Relaxed structures: R-3m RbErS2(10-14) on Pm-3m BaSnO3(110)

2 cells of RbErS2(10-14) on 3 of BaSnO3(110), with [1-210] along [001]; the film is strained by +3.1% and −1.7% in the plane and +0.2% along its normal. The learned potential PET-MAD placed the film on the substrate, for up to three pairs of terminations. DFT then relaxed up to 6 Å on each side of the interface, with the rest of the substrate held and the rest of the film rigid, and the same atoms of each slab alone.

The interface (21 Ba, 14 Er, 63 O, 14 Rb, 28 S and 21 Sn atoms), relaxed in r2SCAN+rVV10:
161
Lattice="4.1233 0 0 0 17.4936 0 0 0 53.76" pbc="T T F"
O 2.063 4.47 6.668
O 2.063 10.302 6.668
O 2.063 16.133 6.668
Ba 0.001 5.684 7.677
Ba 0.001 11.515 7.677
Ba 0.001 17.346 7.677
O 0.001 2.621 7.821
O 0.001 8.452 7.821
O 0.001 14.284 7.821
Sn 2.063 2.974 7.918
Sn 2.063 8.805 7.918
Sn 2.063 14.636 7.918
O 2.062 1.304 9.116
O 2.062 7.136 9.116
O 2.062 12.967 9.116
O 2.058 4.23 9.489
O 2.058 10.061 9.489
O 2.058 15.892 9.489
O 4.123 0.017 10.748
O 4.123 5.848 10.748
O 4.123 11.679 10.748
Ba 4.121 2.889 10.798
Sn 2.061 5.826 10.752
Ba 4.121 8.72 10.798
Sn 2.061 11.657 10.752
Ba 4.121 14.551 10.798
Sn 2.061 17.488 10.752
O 2.062 1.458 12.221
O 2.062 4.373 12.221
O 2.062 7.289 12.221
O 2.062 10.205 12.221
O 2.062 13.12 12.221
O 2.062 16.036 12.221
Ba 0 0 13.678
O 0 2.916 13.678
Sn 2.062 2.916 13.678
Ba 0 5.831 13.678
O 0 8.747 13.678
Sn 2.062 8.747 13.678
Ba 0 11.662 13.678
O 0 14.578 13.678
Sn 2.062 14.578 13.678
O 2.062 1.458 15.136
O 2.062 4.373 15.136
O 2.062 7.289 15.136
O 2.062 10.205 15.136
O 2.062 13.12 15.136
O 2.062 16.036 15.136
O 0 0 16.594
Sn 2.062 0 16.594
Ba 0 2.916 16.594
O 0 5.831 16.594
Sn 2.062 5.831 16.594
Ba 0 8.747 16.594
O 0 11.662 16.594
Sn 2.062 11.662 16.594
Ba 0 14.578 16.594
O 2.062 1.458 18.052
O 2.062 4.373 18.052
O 2.062 7.289 18.052
O 2.062 10.205 18.052
O 2.062 13.12 18.052
O 2.062 16.036 18.052
Ba 0 0 19.51
O 0 2.916 19.51
Sn 2.062 2.916 19.51
Ba 0 5.831 19.51
O 0 8.747 19.51
Sn 2.062 8.747 19.51
Ba 0 11.662 19.51
O 0 14.578 19.51
Sn 2.062 14.578 19.51
O 2.062 1.458 20.968
O 2.062 4.373 20.968
O 2.062 7.289 20.968
O 2.062 10.205 20.968
O 2.062 13.12 20.968
O 2.062 16.036 20.968
Ba 0 2.891 22.342
O 0 0.04 22.368
O 0 5.873 22.429
Ba 0 8.727 22.432
O 0 11.649 22.423
Sn 2.062 11.664 22.43
Ba 0 14.582 22.388
Sn 2.062 17.463 22.415
Sn 2.062 5.854 22.471
O 2.061 15.892 23.662
O 2.062 4.34 23.812
O 2.062 10.093 23.77
O 2.062 1.246 24.013
O 2.062 12.971 24.046
O 2.062 7.164 24.162
O 0.001 2.736 25.115
Sn 2.062 2.856 25.149
O 0 14.473 25.122
Sn 2.061 14.656 25.244
Sn 2.062 8.867 25.357
Ba 0.001 11.667 25.405
O 0.001 8.518 25.475
Ba 0 17.406 25.604
Ba 0.001 5.562 25.662
O 2.062 16.163 26.471
O 2.063 10.397 26.646
O 2.063 3.978 26.717
S 0.005 13.117 28.179
Er 2.065 11.342 28.717
S 0.004 1.31 28.829
Er 2.065 3.266 28.808
S 0.003 5.032 28.831
Rb 2.065 7.397 29.005
Rb 2.07 15.862 29.017
S 0.004 9.687 29.205
S 2.066 11.779 31.466
S 2.066 3.033 31.552
Er 0.004 1.265 31.733
Rb 0.004 14.291 31.748
Er 0.004 9.979 31.834
Rb 0.004 5.595 31.929
S 2.066 16.922 32.039
S 2.066 8.162 32.107
S 0.004 1.377 34.517
S 0.004 10.124 34.517
Rb 2.066 3.879 34.769
Er 2.065 8.255 34.766
Rb 2.066 12.625 34.769
Er 2.065 17.001 34.766
S 0.002 6.382 35.021
S 0.002 15.129 35.021
S 2.066 8.358 37.482
S 2.066 17.105 37.482
Rb 0.004 2.113 37.735
Er 0.004 6.488 37.732
Rb 0.004 10.859 37.735
Er 0.004 15.235 37.732
S 2.064 4.616 37.986
S 2.064 13.363 37.986
S 0.004 6.592 40.448
S 0.004 15.338 40.448
Rb 2.066 0.346 40.701
Er 2.065 4.722 40.697
Rb 2.066 9.093 40.701
Er 2.065 13.469 40.697
S 0.002 2.85 40.952
S 0.002 11.597 40.952
S 2.065 4.785 43.477
S 2.065 13.531 43.477
Er 0.003 2.975 43.711
Rb 0.005 7.28 43.719
Er 0.003 11.722 43.711
Rb 0.005 16.027 43.719
S 2.062 1.097 43.84
S 2.062 9.844 43.84
Er 2.063 1.016 46.471
S 0.003 2.906 46.466
Er 2.063 9.763 46.471
S 0.003 11.653 46.466
S 0.002 8.075 46.914
S 0.002 16.822 46.914
Rb 2.068 5.458 46.966
Rb 2.068 14.205 46.966

The strained slab of R-3m RbErS2(10-14) alone (14 Er, 14 Rb and 28 S atoms), relaxed in r2SCAN+rVV10:
56
Lattice="4.1233 0 0 0 17.4936 0 0 0 32" pbc="T T F"
Rb 2.068 7.424 6.812
Rb 2.068 16.17 6.814
S 0.006 4.769 6.891
S 0.006 13.516 6.891
S 0.006 1.245 7.338
Er 2.067 3.103 7.341
S 0.006 9.991 7.338
Er 2.067 11.85 7.341
S 2.068 3.033 9.924
S 2.067 11.779 9.924
Er 0.006 1.18 10.061
Rb 0.007 5.623 10.055
Er 0.006 9.927 10.061
Rb 0.006 14.37 10.056
S 2.067 8.144 10.291
S 2.067 16.891 10.291
S 0.006 1.322 12.782
S 0.006 10.069 12.782
Rb 2.067 3.824 13.035
Er 2.067 8.2 13.031
Rb 2.067 12.571 13.035
Er 2.067 16.946 13.031
S 0.004 6.328 13.286
S 0.004 15.074 13.286
S 2.067 8.303 15.748
S 2.067 17.05 15.748
Rb 0.006 2.058 16
Er 0.005 6.434 15.997
Rb 0.006 10.805 16
Er 0.005 15.18 15.997
S 2.065 4.561 16.252
S 2.065 13.308 16.252
S 0.006 6.537 18.713
S 0.006 15.284 18.713
Rb 2.067 0.292 18.966
Er 2.067 4.667 18.963
Rb 2.067 9.038 18.966
Er 2.067 13.414 18.963
S 0.004 2.795 19.217
S 0.004 11.542 19.217
S 2.067 4.73 21.742
S 2.067 13.476 21.742
Er 0.004 2.92 21.976
Rb 0.006 7.225 21.985
Er 0.004 11.667 21.976
Rb 0.006 15.972 21.985
S 2.064 1.042 22.105
S 2.064 9.789 22.105
Er 2.064 0.962 24.737
S 0.004 2.851 24.731
Er 2.064 9.708 24.737
S 0.004 11.598 24.731
Rb 2.069 5.403 25.232
S 0.003 8.021 25.18
Rb 2.069 14.15 25.232
S 0.003 16.767 25.18
